Relaxed crystal structures

TiGe3N5 (P63/mmc), relaxed in r2SCAN:
{"group": "P6_3/mmc", "cell": {"a": 3.176, "c": 23.177}, "sites": [["Ti", "2c", "1/3", "2/3", 0.25], ["Ge", "2a", 0, 0, 0], ["Ge", "4f", "1/3", "2/3", 0.6233], ["N", "2b", 0, 0, 0.25], ["N", "4f", "1/3", "2/3", 0.1494], ["N", "4f", "1/3", "2/3", 0.5432]]}

TiGe3N5 (R-3m), relaxed in r2SCAN:
{"group": "R-3m", "cell": {"a": 3.057, "c": 79.483}, "sites": [["Ge", "6c", 0, 0, 0.0158], ["N", "6c", 0, 0, 0.357], ["N", "6c", 0, 0, 0.0601], ["Ge", "6c", 0, 0, 0.4007], ["N", "6c", 0, 0, 0.424], ["Ti", "6c", 0, 0, 0.1042], ["N", "6c", 0, 0, 0.2156], ["Ge", "6c", 0, 0, 0.1922], ["N", "6c", 0, 0, 0.1484]]}

TiGe3N5 (P21/m), relaxed in r2SCAN:
{"group": "P2_1/m", "cell": {"a": 7.884, "b": 3.064, "c": 36.439, "beta": 94.57}, "sites": [["Ti", "2e", 0.3396, 0.25, 0.0812], ["Ti", "2e", 0.6441, 0.75, 0.0581], ["Ti", "2e", 0.0372, 0.25, 0.033], ["Ti", "2e", 0.3336, 0.75, 0.0089], ["N", "2e", 0.5108, 0.75, 0.1027], ["N", "2e", 0.1924, 0.75, 0.0541], ["N", "2e", 0.504, 0.25, 0.0354], ["N", "2e", 0.8404, 0.75, 0.0149], ["N", "2e", 0.1814, 0.25, 0.1196], ["Ge", "2e", 0.1842, 0.75, 0.1472], ["Ge", "2e", 0.5793, 0.75, 0.1533], ["N", "2e", 0.6999, 0.25, 0.1658], ["N", "2e", 0.0145, 0.75, 0.1781], ["N", "2e", 0.3827, 0.75, 0.1766], ["Ge", "2e", 0.9102, 0.25, 0.1916], ["Ge", "2e", 0.3655, 0.75, 0.226], ["N", "2e", 0.899, 0.25, 0.2415], ["N", "2e", 0.2628, 0.25, 0.2404], ["N", "2e", 0.5819, 0.75, 0.248], ["Ge", "2e", 0.695, 0.25, 0.2615], ["Ge", "2e", 0.0943, 0.25, 0.2723], ["N", "2e", 0.1099, 0.75, 0.3001], ["N", "2e", 0.7414, 0.25, 0.3117], ["Ge", "2e", 0.7586, 0.75, 0.3393], ["Ge", "2e", 0.1589, 0.75, 0.3505], ["N", "2e", 0.2735, 0.25, 0.3641], ["N", "2e", 0.5924, 0.75, 0.3717], ["N", "2e", 0.9527, 0.75, 0.3699], ["Ge", "2e", 0.491, 0.25, 0.3863], ["Ge", "2e", 0.9365, 0.75, 0.4197], ["N", "2e", 0.4755, 0.25, 0.436], ["N", "2e", 0.8359, 0.25, 0.4345], ["N", "2e", 0.1549, 0.75, 0.4412], ["Ge", "2e", 0.2685, 0.25, 0.455], ["Ge", "2e", 0.6694, 0.25, 0.4669], ["N", "2e", 0.6863, 0.75, 0.4946]]}

GeN (R-3m), relaxed in r2SCAN:
{"group": "R-3m", "cell": {"a": 3.066, "c": 19.9}, "sites": [["Ge", "6c", 0, 0, 0.0632], ["N", "6c", 0, 0, 0.2392]]}

TiGe3N5 (P3m1), relaxed in r2SCAN:
{"group": "P3m1", "cell": {"a": 3.052, "c": 27.1}, "sites": [["N", "1a", 0, 0, 0], ["Ge", "1b", "1/3", "2/3", 0.0214], ["N", "1b", "1/3", "2/3", 0.09], ["Ti", "1c", "2/3", "1/3", 0.1298], ["N", "1a", 0, 0, 0.1697], ["Ge", "1a", 0, 0, 0.2382], ["N", "1b", "1/3", "2/3", 0.2596], ["N", "1a", 0, 0, 0.3672], ["Ge", "1b", "1/3", "2/3", 0.3885], ["N", "1b", "1/3", "2/3", 0.4571], ["Ti", "1c", "2/3", "1/3", 0.4969], ["N", "1a", 0, 0, 0.5368], ["Ge", "1a", 0, 0, 0.6053], ["N", "1b", "1/3", "2/3", 0.6268], ["N", "1a", 0, 0, 0.7346], ["Ge", "1b", "1/3", "2/3", 0.7554], ["N", "1b", "1/3", "2/3", 0.8244], ["Ge", "1c", "2/3", "1/3", 0.8622]]}

TiGe3N5 (Pnma), relaxed in r2SCAN:
{"group": "Pnma", "cell": {"a": 14.86, "b": 3.053, "c": 24.544}, "sites": [["Ti", "4c", -0.0287, 0.25, 0.0508], ["Ti", "4c", -0.0879, 0.75, 0.1522], ["Ge", "4c", 0.0769, 0.25, 0.2266], ["N", "4c", 0.1956, 0.25, 0.7932], ["N", "4c", 0.1363, 0.75, 0.8954], ["N", "4c", 0.0785, 0.25, 0.9977], ["N", "4c", 0.0195, 0.75, 0.0988], ["N", "4c", -0.0386, 0.25, 0.2013], ["Ge", "4c", 0.3132, 0.25, 0.8192], ["Ge", "4c", 0.2538, 0.75, 0.921], ["Ge", "4c", 0.1962, 0.25, 1.0227], ["Ge", "4c", 0.1373, 0.75, 0.1241], ["Ge", "4c", 0.3532, 0.25, 0.2478], ["N", "4c", 0.3284, 0.75, 0.8608], ["N", "4c", 0.2717, 0.25, 0.9625], ["N", "4c", 0.214, 0.75, 0.0643], ["N", "4c", 0.1533, 0.25, 0.1656], ["N", "4c", 0.1011, 0.75, 0.2656]]}

TiGe3N5 (P3m1), relaxed in r2SCAN:
{"group": "P3m1", "cell": {"a": 3.038, "c": 51.804}, "sites": [["N", "1a", 0, 0, 0], ["Ge", "1b", "1/3", "2/3", 0.0112], ["N", "1b", "1/3", "2/3", 0.0471], ["Ti", "1c", "2/3", "1/3", 0.0678], ["N", "1a", 0, 0, 0.0916], ["Ti", "1b", "1/3", "2/3", 0.1155], ["N", "1c", "2/3", "1/3", 0.1362], ["Ge", "1c", "2/3", "1/3", 0.172], ["N", "1a", 0, 0, 0.1832], ["N", "1c", "2/3", "1/3", 0.2396], ["Ge", "1a", 0, 0, 0.2508], ["N", "1a", 0, 0, 0.2867], ["Ti", "1b", "1/3", "2/3", 0.3074], ["N", "1c", "2/3", "1/3", 0.3312], ["Ti", "1a", 0, 0, 0.355], ["N", "1b", "1/3", "2/3", 0.3757], ["Ge", "1b", "1/3", "2/3", 0.4116], ["N", "1c", "2/3", "1/3", 0.4228], ["N", "1b", "1/3", "2/3", 0.4793], ["Ge", "1c", "2/3", "1/3", 0.4905], ["N", "1c", "2/3", "1/3", 0.5265], ["Ge", "1a", 0, 0, 0.546], ["N", "1b", "1/3", "2/3", 0.5655], ["Ge", "1b", "1/3", "2/3", 0.6015], ["N", "1c", "2/3", "1/3", 0.6127], ["N", "1b", "1/3", "2/3", 0.6694], ["Ge", "1c", "2/3", "1/3", 0.6805], ["N", "1c", "2/3", "1/3", 0.7165], ["Ge", "1a", 0, 0, 0.736], ["N", "1b", "1/3", "2/3", 0.7556], ["Ge", "1b", "1/3", "2/3", 0.7916], ["N", "1c", "2/3", "1/3", 0.8028], ["N", "1b", "1/3", "2/3", 0.8625], ["Ge", "1a", 0, 0, 0.8737], ["N", "1a", 0, 0, 0.9097], ["Ge", "1c", "2/3", "1/3", 0.9296]]}

TiGe3N5 (P3m1), relaxed in r2SCAN:
{"group": "P3m1", "cell": {"a": 3.032, "c": 100.908}, "sites": [["N", "1a", 0, 0, 0], ["Ge", "1b", "1/3", "2/3", 0.0058], ["N", "1b", "1/3", "2/3", 0.0242], ["Ti", "1c", "2/3", "1/3", 0.0349], ["N", "1a", 0, 0, 0.047], ["Ti", "1b", "1/3", "2/3", 0.059], ["N", "1c", "2/3", "1/3", 0.0711], ["Ti", "1a", 0, 0, 0.0831], ["N", "1b", "1/3", "2/3", 0.0951], ["Ti", "1c", "2/3", "1/3", 0.1073], ["N", "1a", 0, 0, 0.1179], ["Ge", "1a", 0, 0, 0.1363], ["N", "1b", "1/3", "2/3", 0.1421], ["N", "1a", 0, 0, 0.1711], ["Ge", "1b", "1/3", "2/3", 0.1769], ["N", "1b", "1/3", "2/3", 0.1953], ["Ti", "1c", "2/3", "1/3", 0.2059], ["N", "1a", 0, 0, 0.2181], ["Ti", "1b", "1/3", "2/3", 0.2301], ["N", "1c", "2/3", "1/3", 0.2421], ["Ti", "1a", 0, 0, 0.2542], ["N", "1b", "1/3", "2/3", 0.2661], ["Ti", "1c", "2/3", "1/3", 0.2783], ["N", "1a", 0, 0, 0.289], ["Ge", "1a", 0, 0, 0.3074], ["N", "1b", "1/3", "2/3", 0.3132], ["N", "1a", 0, 0, 0.3422], ["Ge", "1b", "1/3", "2/3", 0.348], ["N", "1b", "1/3", "2/3", 0.3664], ["Ge", "1c", "2/3", "1/3", 0.3765], ["N", "1a", 0, 0, 0.3865], ["Ge", "1a", 0, 0, 0.405], ["N", "1b", "1/3", "2/3", 0.4108], ["N", "1a", 0, 0, 0.4399], ["Ge", "1b", "1/3", "2/3", 0.4457], ["N", "1b", "1/3", "2/3", 0.4641], ["Ge", "1c", "2/3", "1/3", 0.4742], ["N", "1a", 0, 0, 0.4842], ["Ge", "1a", 0, 0, 0.5027], ["N", "1b", "1/3", "2/3", 0.5085], ["N", "1a", 0, 0, 0.5376], ["Ge", "1b", "1/3", "2/3", 0.5434], ["N", "1b", "1/3", "2/3", 0.5618], ["Ge", "1c", "2/3", "1/3", 0.5719], ["N", "1a", 0, 0, 0.5819], ["Ge", "1a", 0, 0, 0.6004], ["N", "1b", "1/3", "2/3", 0.6062], ["N", "1a", 0, 0, 0.6353], ["Ge", "1b", "1/3", "2/3", 0.6411], ["N", "1b", "1/3", "2/3", 0.6596], ["Ge", "1c", "2/3", "1/3", 0.6696], ["N", "1a", 0, 0, 0.6796], ["Ge", "1a", 0, 0, 0.6981], ["N", "1b", "1/3", "2/3", 0.7039], ["N", "1a", 0, 0, 0.733], ["Ge", "1b", "1/3", "2/3", 0.7388], ["N", "1b", "1/3", "2/3", 0.7573], ["Ge", "1c", "2/3", "1/3", 0.7673], ["N", "1a", 0, 0, 0.7774], ["Ge", "1a", 0, 0, 0.7958], ["N", "1b", "1/3", "2/3", 0.8016], ["N", "1a", 0, 0, 0.8307], ["Ge", "1b", "1/3", "2/3", 0.8365], ["N", "1b", "1/3", "2/3", 0.855], ["Ge", "1c", "2/3", "1/3", 0.865], ["N", "1a", 0, 0, 0.875], ["Ge", "1a", 0, 0, 0.8935], ["N", "1b", "1/3", "2/3", 0.8993], ["N", "1a", 0, 0, 0.9285], ["Ge", "1b", "1/3", "2/3", 0.9342], ["N", "1b", "1/3", "2/3", 0.9527], ["Ge", "1c", "2/3", "1/3", 0.9629]]}

TiGe3N5 (P21/m), relaxed in r2SCAN:
{"group": "P2_1/m", "cell": {"a": 8.106, "b": 3.07, "c": 18.925, "beta": 95.11}, "sites": [["Ti", "2e", 0.9428, 0.25, 0.0696], ["Ti", "2e", 0.755, 0.75, 0.1887], ["Ge", "2e", 0.2696, 0.75, 0.059], ["Ge", "2e", 0.1438, 0.75, 0.2172], ["Ge", "2e", 0.4785, 0.25, 0.2791], ["Ge", "2e", 0.9376, 0.75, 0.3519], ["Ge", "2e", 0.2715, 0.25, 0.4143], ["Ge", "2e", 0.6627, 0.25, 0.4358], ["N", "2e", 0.0783, 0.75, 0.1201], ["N", "2e", 0.8502, 0.75, -0.001], ["N", "2e", 0.7649, 0.25, 0.1315], ["N", "2e", 0.2626, 0.25, 0.2392], ["N", "2e", 0.576, 0.75, 0.2488], ["N", "2e", 0.946, 0.75, 0.2559], ["N", "2e", 0.4717, 0.25, 0.3758], ["N", "2e", 0.8366, 0.25, 0.3793], ["N", "2e", 0.1557, 0.75, 0.3904], ["N", "2e", 0.6754, 0.75, 0.489]]}

TiGe3N5 (R3m), relaxed in r2SCAN:
{"group": "R3m", "cell": {"a": 3.027, "c": 37.307}, "sites": [["N", "3a", 0, 0, 0], ["Ge", "3a", 0, 0, 0.3496], ["N", "3a", 0, 0, 0.3992], ["Ti", "3a", 0, 0, 0.7599], ["N", "3a", 0, 0, 0.1334], ["Ge", "3a", 0, 0, 0.4971], ["N", "3a", 0, 0, 0.8572], ["Ge", "3a", 0, 0, 0.9075], ["N", "3a", 0, 0, 0.2558]]}

TiGe3N5 (Pnma), relaxed in r2SCAN+rVV10:
{"group": "Pnma", "cell": {"a": 14.685, "b": 3.046, "c": 23.266}, "sites": [["Ti", "4c", -0.039, 0.25, 0.051], ["Ti", "4c", -0.1183, 0.75, 0.153], ["Ge", "4c", 0.0328, 0.25, 0.2422], ["N", "4c", 0.2367, 0.25, 0.7969], ["N", "4c", 0.1574, 0.75, 0.9007], ["N", "4c", 0.0795, 0.25, 1.0034], ["N", "4c", 0.0003, 0.75, 0.1047], ["N", "4c", -0.0776, 0.25, 0.2073], ["Ge", "4c", 0.3495, 0.25, 0.8337], ["Ge", "4c", 0.2706, 0.75, 0.936], ["Ge", "4c", 0.193, 0.25, 0.0381], ["Ge", "4c", 0.1137, 0.75, 0.1393], ["Ge", "4c", 0.3042, 0.25, 0.2458], ["N", "4c", 0.3568, 0.75, 0.8784], ["N", "4c", 0.2808, 0.25, 0.9808], ["N", "4c", 0.203, 0.75, 0.083], ["N", "4c", 0.1222, 0.25, 0.1842], ["N", "4c", 0.0526, 0.75, 0.2846]]}

TiGe3N5 (R-3m), relaxed in r2SCAN:
{"group": "R-3m", "cell": {"a": 3.038, "c": 154.484}, "sites": [["Ti", "6c", 0, 0, 0.0548], ["Ti", "6c", 0, 0, 0.4041], ["Ge", "6c", 0, 0, 0.0082], ["Ge", "6c", 0, 0, 0.0897], ["Ge", "6c", 0, 0, 0.1534], ["Ge", "6c", 0, 0, 0.2171], ["Ge", "6c", 0, 0, 0.3692], ["Ge", "6c", 0, 0, 0.4681], ["N", "6c", 0, 0, 0.0777], ["N", "6c", 0, 0, 0.1124], ["N", "6c", 0, 0, 0.1414], ["N", "6c", 0, 0, 0.1762], ["N", "6c", 0, 0, 0.2051], ["N", "6c", 0, 0, 0.2398], ["N", "6c", 0, 0, 0.2705], ["N", "6c", 0, 0, 0.3013], ["N", "6c", 0, 0, 0.3456], ["N", "6c", 0, 0, 0.3812]]}
